Relaxed structures from a DFT study of Ni at the Σ3 (112)[1-10] symmetric tilt grain boundary in fcc Cu

They can include metastable forms and reference structures, such as a clean host or a free molecule. Learned potentials proposed many of the starting structures, and made any amorphous part.

A periodic cell (Cu231Ni), relaxed in r2SCAN with the first 20 atoms held:
232
Lattice="5.0567 6.1932 0 -5.0567 6.1932 0 0 0 42.5377" pbc="T T T"
Cu 0 0.061 0.922
Cu -1.264 4.151 0.874
Cu 1.264 4.15 0.874
Cu -2.528 6.254 0.922
Cu 0 6.254 0.922
Cu 2.528 6.254 0.922
Cu -1.264 10.344 0.874
Cu 1.264 10.344 0.874
Cu -2.529 3.63 40.982
Cu 0 3.63 40.982
Cu 2.529 3.63 40.982
Cu 0 9.823 40.982
Cu -3.793 5.758 41.424
Cu -1.264 5.758 41.424
Cu 1.264 5.758 41.424
Cu 3.793 5.758 41.424
Cu -1.264 1.926 42.401
Cu 1.264 1.926 42.401
Cu -1.264 8.119 42.401
Cu 1.264 8.119 42.401
Cu 0.001 2.329 2.027
Cu -2.527 8.522 2.027
Cu 0.002 8.522 2.027
Cu 2.53 8.522 2.027
Cu -3.791 6.579 2.96
Cu -1.262 6.579 2.96
Cu 1.266 6.579 2.96
Cu 3.794 6.579 2.96
Cu -2.525 4.493 3.243
Cu 0.003 4.493 3.243
Cu 2.532 4.493 3.243
Cu 0.003 10.686 3.243
Cu -1.261 2.531 4.215
Cu 1.267 2.531 4.215
Cu -1.261 8.724 4.215
Cu 1.267 8.724 4.215
Cu 0.002 0.48 5.035
Cu -2.526 6.673 5.035
Cu 0.002 6.673 5.035
Cu 2.53 6.673 5.035
Cu -1.263 4.609 5.564
Cu 1.266 4.609 5.564
Cu -1.263 10.802 5.564
Cu 1.266 10.802 5.564
Cu 0.001 2.573 6.404
Cu -2.527 8.767 6.404
Cu 0.001 8.767 6.405
Cu 2.53 8.767 6.404
Cu -3.792 6.696 7.165
Cu -1.264 6.696 7.165
Cu 1.264 6.696 7.165
Cu 3.793 6.696 7.165
Cu -2.53 4.635 7.812
Cu -0.001 4.635 7.811
Cu 2.527 4.635 7.812
Cu -0.001 10.828 7.812
Cu -1.265 2.581 8.592
Cu 1.263 2.581 8.593
Cu -1.266 8.774 8.593
Cu 1.263 8.774 8.593
Cu -0.002 0.514 9.33
Cu -2.531 6.707 9.331
Cu -0.002 6.707 9.33
Cu 2.526 6.708 9.331
Cu -1.268 4.647 10.025
Cu 1.261 4.647 10.024
Cu 3.789 4.647 10.025
Cu 1.261 10.84 10.025
Cu -0.003 2.587 10.782
Cu -2.532 8.781 10.783
Cu -0.003 8.78 10.782
Cu 2.525 8.781 10.783
Cu -3.797 6.717 11.512
Cu -1.268 6.718 11.512
Cu 1.26 6.717 11.512
Cu 3.788 6.718 11.512
Cu -2.534 4.655 12.221
Cu -0.005 4.654 12.221
Cu 2.523 4.654 12.221
Cu -0.005 10.847 12.221
Cu -1.269 2.594 12.979
Cu 1.259 2.594 12.979
Cu -1.269 8.787 12.979
Cu 1.258 8.787 12.978
Cu -0.007 0.532 13.698
Cu -2.535 6.726 13.697
Cu -0.006 6.725 13.698
Cu 2.522 6.725 13.697
Cu -3.8 4.66 14.408
Cu -1.271 4.661 14.408
Cu 1.257 4.66 14.409
Cu 3.785 4.66 14.409
Cu -0.007 2.599 15.187
Cu -2.536 8.793 15.187
Cu -0.007 8.792 15.187
Cu 2.521 8.793 15.185
Cu -3.801 6.736 15.878
Cu -1.272 6.736 15.878
Cu 1.257 6.736 15.879
Cu 3.784 6.736 15.879
Cu -2.537 4.665 16.584
Cu -0.009 4.666 16.585
Cu 2.52 4.667 16.587
Cu -0.009 10.859 16.585
Cu -1.273 2.607 17.415
Cu 1.255 2.607 17.416
Cu -1.273 8.8 17.416
Cu 1.255 8.8 17.415
Cu -0.011 0.556 18.045
Cu -2.538 6.748 18.042
Cu -0.008 6.749 18.045
Cu 2.519 6.752 18.046
Cu -3.801 4.671 18.747
Cu -1.276 4.671 18.747
Cu 1.253 4.672 18.747
Cu 3.783 4.671 18.747
Cu -0.01 2.65 19.725
Cu -2.539 8.844 19.72
Cu -0.011 8.844 19.724
Cu 2.518 8.844 19.72
Cu -3.804 6.713 20.161
Cu -1.272 6.713 20.161
Cu 1.262 6.711 20.17
Cu 3.775 6.711 20.17
Cu -1.271 4.358 21.138
Cu 1.262 4.368 21.138
Cu -1.284 10.561 21.138
Cu 1.249 10.551 21.137
Cu -1.288 2.12 22.138
Cu 1.247 2.13 22.124
Cu -1.274 8.324 22.124
Cu 1.261 8.313 22.137
Cu -0.022 0.027 22.202
Cu -2.539 6.221 22.201
Cu 0 6.221 22.202
Ni 2.518 6.213 22.205
Cu -2.542 3.944 23.29
Cu -0.013 3.942 23.29
Cu 2.515 3.949 23.285
Cu -0.014 10.136 23.289
Cu -3.808 5.876 24.231
Cu -1.275 5.876 24.231
Cu 1.258 5.879 24.227
Cu 3.772 5.879 24.228
Cu -0.016 1.769 24.493
Cu -2.544 7.966 24.486
Cu -0.016 7.963 24.492
Cu 2.513 7.964 24.479
Cu -1.279 3.724 25.475
Cu 1.249 3.725 25.473
Cu -1.279 9.919 25.473
Cu 1.249 9.917 25.475
Cu -2.543 5.773 26.3
Cu -0.013 5.774 26.3
Cu 2.514 5.772 26.302
Cu -0.016 11.967 26.3
Cu -1.279 1.646 26.818
Cu 1.25 1.646 26.816
Cu -1.278 7.839 26.816
Cu 1.251 7.839 26.818
Cu -2.542 3.68 27.664
Cu -0.013 3.68 27.663
Cu 2.515 3.679 27.663
Cu -0.014 9.873 27.664
Cu -3.805 5.753 28.427
Cu -1.277 5.753 28.427
Cu 1.252 5.753 28.427
Cu 3.78 5.753 28.428
Cu -0.011 1.621 29.069
Cu -2.539 7.814 29.067
Cu -0.011 7.815 29.069
Cu 2.518 7.814 29.07
Cu -1.275 3.676 29.852
Cu 1.254 3.676 29.852
Cu -1.275 9.869 29.852
Cu 1.253 9.869 29.852
Cu -2.538 5.745 30.592
Cu -0.009 5.745 30.591
Cu 2.519 5.745 30.592
Cu -0.009 11.938 30.591
Cu -1.272 1.614 31.284
Cu 1.257 1.614 31.283
Cu -1.273 7.807 31.283
Cu 1.256 7.807 31.284
Cu -2.536 3.675 32.042
Cu -0.008 3.675 32.041
Cu 2.52 3.675 32.043
Cu -0.008 9.868 32.042
Cu -3.8 5.74 32.773
Cu -1.271 5.74 32.773
Cu 1.257 5.739 32.772
Cu 3.786 5.739 32.772
Cu -0.006 1.611 33.481
Cu -2.534 7.804 33.481
Cu -0.006 7.804 33.481
Cu 2.523 7.804 33.481
Cu -1.27 3.673 34.238
Cu 1.258 3.673 34.239
Cu -1.269 9.866 34.239
Cu 1.259 9.866 34.238
Cu -2.533 5.736 34.957
Cu -0.005 5.736 34.957
Cu 2.524 5.736 34.957
Cu -0.005 11.929 34.957
Cu -1.268 1.609 35.669
Cu 1.261 1.609 35.67
Cu -1.268 7.802 35.67
Cu 1.261 7.802 35.669
Cu -2.532 3.671 36.446
Cu -0.003 3.671 36.446
Cu 2.525 3.671 36.446
Cu -0.003 9.865 36.446
Cu -3.795 5.73 37.138
Cu -1.267 5.73 37.138
Cu 1.262 5.73 37.138
Cu 3.79 5.73 37.138
Cu -0.001 1.608 37.847
Cu -2.53 7.801 37.847
Cu -0.001 7.801 37.847
Cu 2.527 7.801 37.847
Cu -1.265 3.668 38.675
Cu 1.264 3.668 38.675
Cu -1.265 9.861 38.675
Cu 1.264 9.861 38.675
Cu -2.529 5.72 39.303
Cu 0 5.72 39.303
Cu 2.528 5.72 39.304
Cu 0 11.913 39.303
Cu -1.263 1.607 40.01
Cu 1.265 1.607 40.011
Cu -1.263 7.8 40.01
Cu 1.265 7.8 40.01

A periodic cell (Cu231Ni), relaxed in r2SCAN with the first 20 atoms held:
232
Lattice="5.0567 6.1932 0 -5.0567 6.1932 0 0 0 42.5377" pbc="T T T"
Cu 0 0.061 0.922
Cu -1.264 4.151 0.874
Cu 1.264 4.15 0.874
Cu -2.528 6.254 0.922
Cu 0 6.254 0.922
Cu 2.528 6.254 0.922
Cu -1.264 10.344 0.874
Cu 1.264 10.344 0.874
Cu -2.529 3.63 40.982
Cu 0 3.63 40.982
Cu 2.529 3.63 40.982
Cu 0 9.823 40.982
Cu -3.793 5.758 41.424
Cu -1.264 5.758 41.424
Cu 1.264 5.758 41.424
Cu 3.793 5.758 41.424
Cu -1.264 1.926 42.401
Cu 1.264 1.926 42.401
Cu -1.264 8.119 42.401
Cu 1.264 8.119 42.401
Cu 0.001 2.328 2.027
Cu -2.527 8.522 2.027
Cu 0.002 8.522 2.027
Cu 2.53 8.522 2.026
Cu -3.791 6.578 2.959
Cu -1.262 6.578 2.96
Cu 1.266 6.578 2.96
Cu 3.794 6.578 2.959
Cu -2.525 4.492 3.244
Cu 0.003 4.492 3.243
Cu 2.532 4.492 3.244
Cu 0.003 10.685 3.243
Cu -1.262 2.529 4.215
Cu 1.267 2.529 4.215
Cu -1.261 8.722 4.215
Cu 1.267 8.722 4.215
Cu 0.002 0.478 5.035
Cu -2.527 6.671 5.035
Cu 0.002 6.671 5.035
Cu 2.53 6.67 5.035
Cu -1.263 4.606 5.565
Cu 1.265 4.606 5.565
Cu -1.263 10.799 5.565
Cu 1.265 10.799 5.565
Cu 0.001 2.571 6.404
Cu -2.527 8.764 6.404
Cu 0.001 8.764 6.405
Cu 2.529 8.764 6.405
Cu -3.793 6.693 7.165
Cu -1.264 6.692 7.165
Cu 1.264 6.692 7.165
Cu 3.793 6.693 7.165
Cu -2.53 4.632 7.812
Cu -0.002 4.632 7.813
Cu 2.527 4.632 7.812
Cu -0.002 10.825 7.813
Cu -1.266 2.577 8.593
Cu 1.262 2.578 8.592
Cu -1.266 8.771 8.592
Cu 1.263 8.771 8.593
Cu -0.003 0.511 9.331
Cu -2.531 6.703 9.331
Cu -0.003 6.704 9.331
Cu 2.526 6.703 9.331
Cu -1.268 4.642 10.025
Cu 1.26 4.643 10.025
Cu 3.789 4.643 10.025
Cu 1.261 10.836 10.025
Cu -0.004 2.583 10.784
Cu -2.532 8.776 10.781
Cu -0.004 8.776 10.783
Cu 2.525 8.776 10.783
Cu -3.797 6.713 11.512
Cu -1.27 6.713 11.512
Cu 1.259 6.713 11.513
Cu 3.788 6.713 11.513
Cu -2.534 4.649 12.222
Cu 2.522 4.649 12.221
Cu -0.006 4.65 12.221
Cu -0.005 10.843 12.221
Cu -1.27 2.588 12.98
Cu 1.258 2.588 12.978
Cu -1.27 8.781 12.978
Cu 1.258 8.781 12.98
Cu -0.005 0.527 13.7
Cu -2.535 6.72 13.699
Cu -0.009 6.72 13.7
Cu 2.521 6.721 13.698
Cu -3.8 4.654 14.41
Cu -1.272 4.654 14.41
Cu 1.256 4.654 14.407
Cu 3.785 4.655 14.407
Cu -0.006 2.593 15.186
Cu -2.536 8.787 15.182
Cu -0.009 8.786 15.186
Cu 2.521 8.79 15.19
Cu -3.796 6.73 15.885
Cu -1.278 6.73 15.884
Cu 1.254 6.73 15.877
Cu 3.786 6.73 15.877
Cu -2.537 4.672 16.589
Cu -0.007 4.657 16.582
Cu 2.519 4.658 16.581
Cu -0.011 10.851 16.582
Cu -1.271 2.605 17.415
Cu 1.262 2.592 17.414
Cu -1.28 8.786 17.414
Cu 1.253 8.798 17.415
Cu 0.002 0.552 18.036
Ni -2.538 6.742 18.036
Cu -0.021 6.745 18.036
Cu 2.519 6.746 18.035
Cu -3.796 4.68 18.738
Cu -1.281 4.68 18.738
Cu 1.251 4.668 18.738
Cu 3.784 4.668 18.738
Cu -0.012 2.651 19.711
Cu -2.538 8.834 19.697
Cu -0.008 8.844 19.711
Cu 2.518 8.843 19.713
Cu -3.794 6.714 20.146
Cu -1.282 6.714 20.145
Cu 1.252 6.712 20.151
Cu 3.786 6.712 20.151
Cu -1.273 4.356 21.127
Cu 1.258 4.354 21.127
Cu -1.277 10.547 21.128
Cu 1.253 10.55 21.127
Cu -1.277 2.126 22.12
Cu 1.251 2.125 22.122
Cu -1.278 8.318 22.122
Cu 1.251 8.32 22.12
Cu -0.01 0.024 22.193
Cu -2.539 6.215 22.194
Cu -0.011 6.218 22.193
Cu 2.517 6.216 22.194
Cu -2.542 3.939 23.286
Cu -0.013 3.94 23.286
Cu 2.515 3.938 23.288
Cu -0.014 10.133 23.286
Cu -3.806 5.876 24.228
Cu -1.277 5.876 24.228
Cu 1.251 5.876 24.228
Cu 3.779 5.876 24.229
Cu -0.016 1.771 24.494
Cu -2.543 7.963 24.493
Cu -0.014 7.965 24.494
Cu 2.514 7.964 24.492
Cu -1.279 3.728 25.474
Cu 1.25 3.728 25.475
Cu -1.279 9.921 25.475
Cu 1.25 9.921 25.474
Cu -2.542 5.778 26.3
Cu -0.013 5.779 26.3
Cu 2.515 5.777 26.302
Cu -0.014 11.972 26.3
Cu -1.278 1.65 26.82
Cu 1.251 1.65 26.821
Cu -1.277 7.844 26.82
Cu 1.252 7.844 26.82
Cu -2.541 3.684 27.665
Cu -0.013 3.685 27.664
Cu 2.516 3.684 27.665
Cu -0.012 9.878 27.664
Cu -3.804 5.757 28.427
Cu -1.276 5.757 28.427
Cu 1.252 5.758 28.428
Cu 3.782 5.757 28.428
Cu -0.01 1.626 29.07
Cu -2.538 7.819 29.071
Cu -0.01 7.819 29.07
Cu 2.519 7.819 29.071
Cu -1.274 3.68 29.853
Cu 1.254 3.68 29.853
Cu -1.274 9.873 29.853
Cu 1.254 9.873 29.853
Cu -2.537 5.748 30.592
Cu -0.009 5.749 30.592
Cu 2.52 5.749 30.592
Cu -0.008 11.942 30.592
Cu -1.271 1.617 31.285
Cu 1.257 1.617 31.285
Cu -1.271 7.811 31.285
Cu 1.257 7.811 31.285
Cu -2.536 3.678 32.043
Cu -0.007 3.678 32.043
Cu 2.521 3.678 32.043
Cu -0.007 9.871 32.043
Cu -3.799 5.742 32.773
Cu -1.271 5.742 32.773
Cu 1.258 5.742 32.773
Cu 3.786 5.742 32.773
Cu -0.005 1.614 33.482
Cu -2.534 7.807 33.482
Cu -0.005 7.807 33.482
Cu 2.523 7.807 33.482
Cu -1.269 3.675 34.239
Cu 1.259 3.675 34.239
Cu -1.269 9.868 34.239
Cu 1.259 9.868 34.239
Cu -2.532 5.738 34.958
Cu -0.004 5.738 34.958
Cu 2.524 5.738 34.958
Cu -0.004 11.931 34.958
Cu -1.267 1.611 35.67
Cu 1.261 1.611 35.67
Cu -1.267 7.804 35.67
Cu 1.261 7.804 35.67
Cu -2.531 3.673 36.447
Cu -0.003 3.673 36.446
Cu 2.526 3.673 36.447
Cu -0.003 9.866 36.446
Cu -3.794 5.731 37.139
Cu -1.266 5.731 37.139
Cu 1.262 5.731 37.138
Cu 3.791 5.731 37.139
Cu -0.001 1.609 37.847
Cu -2.529 7.802 37.847
Cu -0.001 7.802 37.847
Cu 2.527 7.802 37.847
Cu -1.265 3.669 38.675
Cu 1.264 3.669 38.675
Cu -1.265 9.862 38.675
Cu 1.264 9.862 38.675
Cu -2.528 5.721 39.304
Cu 0 5.721 39.303
Cu 2.528 5.721 39.304
Cu 0 11.914 39.304
Cu -1.263 1.607 40.01
Cu 1.266 1.607 40.011
Cu -1.263 7.8 40.01
Cu 1.265 7.8 40.01

A periodic cell (Cu231Ni), relaxed in r2SCAN with the first 20 atoms held:
232
Lattice="5.0567 6.1932 0 -5.0567 6.1932 0 0 0 42.5377" pbc="T T T"
Cu 0 0.061 0.922
Cu -1.264 4.151 0.874
Cu 1.264 4.15 0.874
Cu -2.528 6.254 0.922
Cu 0 6.254 0.922
Cu 2.528 6.254 0.922
Cu -1.264 10.344 0.874
Cu 1.264 10.344 0.874
Cu -2.529 3.63 40.982
Cu 0 3.63 40.982
Cu 2.529 3.63 40.982
Cu 0 9.823 40.982
Cu -3.793 5.758 41.424
Cu -1.264 5.758 41.424
Cu 1.264 5.758 41.424
Cu 3.793 5.758 41.424
Cu -1.264 1.926 42.401
Cu 1.264 1.926 42.401
Cu -1.264 8.119 42.401
Cu 1.264 8.119 42.401
Cu 0.001 2.329 2.027
Cu -2.527 8.522 2.027
Cu 0.001 8.522 2.027
Cu 2.53 8.523 2.027
Cu -3.791 6.58 2.96
Cu -1.262 6.58 2.96
Cu 1.266 6.58 2.96
Cu 3.794 6.58 2.96
Cu -2.525 4.494 3.243
Cu 0.003 4.494 3.243
Cu 2.532 4.494 3.242
Cu 0.003 10.687 3.243
Cu -1.262 2.532 4.215
Cu 1.267 2.532 4.215
Cu -1.261 8.725 4.215
Cu 1.267 8.725 4.215
Cu 0.002 0.482 5.035
Cu -2.527 6.675 5.035
Cu 0.002 6.675 5.035
Cu 2.53 6.675 5.035
Cu -1.263 4.611 5.564
Cu 1.266 4.611 5.564
Cu -1.263 10.804 5.564
Cu 1.266 10.804 5.564
Cu 0.001 2.576 6.405
Cu -2.527 8.769 6.405
Cu 0.001 8.769 6.405
Cu 2.529 8.769 6.405
Cu -3.793 6.699 7.165
Cu -1.264 6.699 7.165
Cu 1.264 6.699 7.165
Cu 3.792 6.699 7.165
Cu -2.53 4.638 7.812
Cu -0.002 4.638 7.811
Cu 2.527 4.638 7.812
Cu -0.002 10.831 7.811
Cu -1.266 2.584 8.593
Cu 1.263 2.585 8.593
Cu -1.266 8.778 8.593
Cu 1.263 8.778 8.593
Cu -0.003 0.518 9.331
Cu -2.531 6.711 9.331
Cu -0.003 6.711 9.331
Cu 2.526 6.711 9.331
Cu -3.797 4.65 10.025
Cu -1.268 4.65 10.025
Cu 1.26 4.651 10.025
Cu 3.789 4.65 10.025
Cu -0.004 2.591 10.783
Cu -2.532 8.785 10.783
Cu -0.004 8.785 10.783
Cu 2.525 8.784 10.783
Cu -3.797 6.722 11.512
Cu -1.269 6.722 11.512
Cu 1.259 6.722 11.512
Cu 3.788 6.722 11.512
Cu -2.534 4.659 12.22
Cu -0.006 4.659 12.222
Cu 2.523 4.659 12.221
Cu -0.006 10.852 12.222
Cu -1.27 2.598 12.979
Cu 1.258 2.598 12.98
Cu -1.27 8.791 12.98
Cu 1.258 8.792 12.979
Cu -0.007 0.537 13.697
Cu -2.535 6.73 13.697
Cu -0.007 6.731 13.697
Cu 2.521 6.73 13.696
Cu -3.8 4.666 14.409
Cu -1.272 4.666 14.408
Cu 1.257 4.666 14.41
Cu 3.785 4.665 14.409
Cu -0.008 2.605 15.187
Cu -2.536 8.798 15.188
Cu -0.008 8.799 15.187
Cu 2.52 8.798 15.185
Cu -3.801 6.742 15.879
Cu -1.273 6.742 15.879
Cu 1.256 6.741 15.878
Cu 3.783 6.741 15.878
Cu -2.538 4.671 16.586
Cu -0.01 4.672 16.585
Cu 2.519 4.671 16.588
Cu -0.009 10.866 16.585
Cu -1.275 2.614 17.415
Cu 1.254 2.615 17.417
Cu -1.273 8.808 17.416
Cu 1.255 8.807 17.415
Cu -0.011 0.564 18.043
Cu -2.539 6.756 18.044
Cu -0.01 6.757 18.044
Cu 2.518 6.756 18.043
Cu -3.804 4.679 18.748
Cu -1.275 4.679 18.748
Cu 1.25 4.679 18.752
Cu 3.784 4.679 18.752
Cu -0.011 2.661 19.722
Cu -2.54 8.851 19.716
Cu -0.011 8.854 19.722
Cu 2.517 8.851 19.724
Cu -3.805 6.725 20.163
Cu -1.273 6.725 20.164
Cu 1.254 6.72 20.164
Cu 3.782 6.72 20.164
Cu -1.272 4.371 21.137
Cu 1.262 4.362 21.148
Cu -1.284 10.555 21.148
Cu 1.251 10.564 21.137
Cu -1.277 2.137 22.124
Cu 1.259 2.14 22.144
Cu -1.288 8.333 22.144
Cu 1.249 8.33 22.125
Cu -0.011 0.035 22.205
Cu -2.54 6.226 22.205
Cu -0.012 6.229 22.205
Cu 2.517 6.22 22.209
Cu -2.542 3.946 23.292
Cu -0.003 3.946 23.292
Ni 2.515 3.958 23.296
Cu -0.025 10.139 23.292
Cu -3.806 5.878 24.237
Cu -1.278 5.878 24.236
Cu 1.254 5.87 24.233
Cu 3.775 5.87 24.233
Cu -0.02 1.768 24.492
Cu -2.544 7.977 24.47
Cu -0.012 7.961 24.492
Cu 2.512 7.962 24.487
Cu -1.278 3.722 25.474
Cu 1.255 3.723 25.463
Cu -1.286 9.916 25.463
Cu 1.248 9.915 25.474
Cu -2.543 5.769 26.304
Cu -0.013 5.77 26.302
Cu 2.514 5.77 26.305
Cu -0.017 11.963 26.302
Cu -1.278 1.643 26.817
Cu 1.25 1.643 26.811
Cu -1.279 7.837 26.811
Cu 1.249 7.836 26.817
Cu -2.542 3.676 27.663
Cu -0.012 3.676 27.659
Cu 2.514 3.676 27.66
Cu -0.016 9.869 27.659
Cu -3.806 5.75 28.427
Cu -1.276 5.749 28.427
Cu 1.252 5.749 28.428
Cu 3.78 5.749 28.429
Cu -0.011 1.619 29.067
Cu -2.539 7.811 29.066
Cu -0.012 7.812 29.068
Cu 2.517 7.811 29.067
Cu -1.275 3.673 29.85
Cu 1.254 3.673 29.851
Cu -1.276 9.866 29.851
Cu 1.253 9.866 29.85
Cu -2.538 5.742 30.59
Cu -0.01 5.742 30.591
Cu 2.519 5.742 30.593
Cu -0.01 11.935 30.591
Cu -1.273 1.611 31.282
Cu 1.256 1.611 31.282
Cu -1.273 7.804 31.282
Cu 1.256 7.804 31.283
Cu -2.537 3.672 32.041
Cu -0.008 3.672 32.041
Cu 2.52 3.672 32.042
Cu -0.008 9.866 32.041
Cu -3.8 5.736 32.771
Cu -1.272 5.736 32.771
Cu 1.257 5.737 32.772
Cu 3.786 5.737 32.772
Cu -0.006 1.609 33.48
Cu -2.534 7.801 33.481
Cu -0.006 7.802 33.48
Cu 2.522 7.801 33.48
Cu -1.27 3.671 34.238
Cu 1.258 3.671 34.238
Cu -1.27 9.864 34.238
Cu 1.258 9.864 34.238
Cu -2.533 5.734 34.956
Cu -0.005 5.734 34.957
Cu 2.524 5.734 34.957
Cu -0.004 11.928 34.957
Cu -1.268 1.607 35.669
Cu 1.26 1.607 35.669
Cu -1.268 7.801 35.669
Cu 1.26 7.801 35.669
Cu -2.532 3.67 36.445
Cu -0.004 3.67 36.446
Cu 2.525 3.67 36.445
Cu -0.003 9.863 36.445
Cu -3.795 5.728 37.138
Cu -1.267 5.728 37.138
Cu 1.262 5.728 37.138
Cu 3.79 5.728 37.138
Cu -0.001 1.607 37.847
Cu -2.53 7.8 37.847
Cu -0.001 7.8 37.847
Cu 2.527 7.8 37.847
Cu -1.265 3.667 38.675
Cu 1.263 3.667 38.675
Cu -1.265 9.861 38.675
Cu 1.263 9.861 38.675
Cu -2.529 5.719 39.304
Cu 0 5.72 39.303
Cu 2.528 5.72 39.303
Cu 0 11.913 39.303
Cu -1.263 1.606 40.01
Cu 1.265 1.606 40.01
Cu -1.263 7.8 40.01
Cu 1.265 7.8 40.01
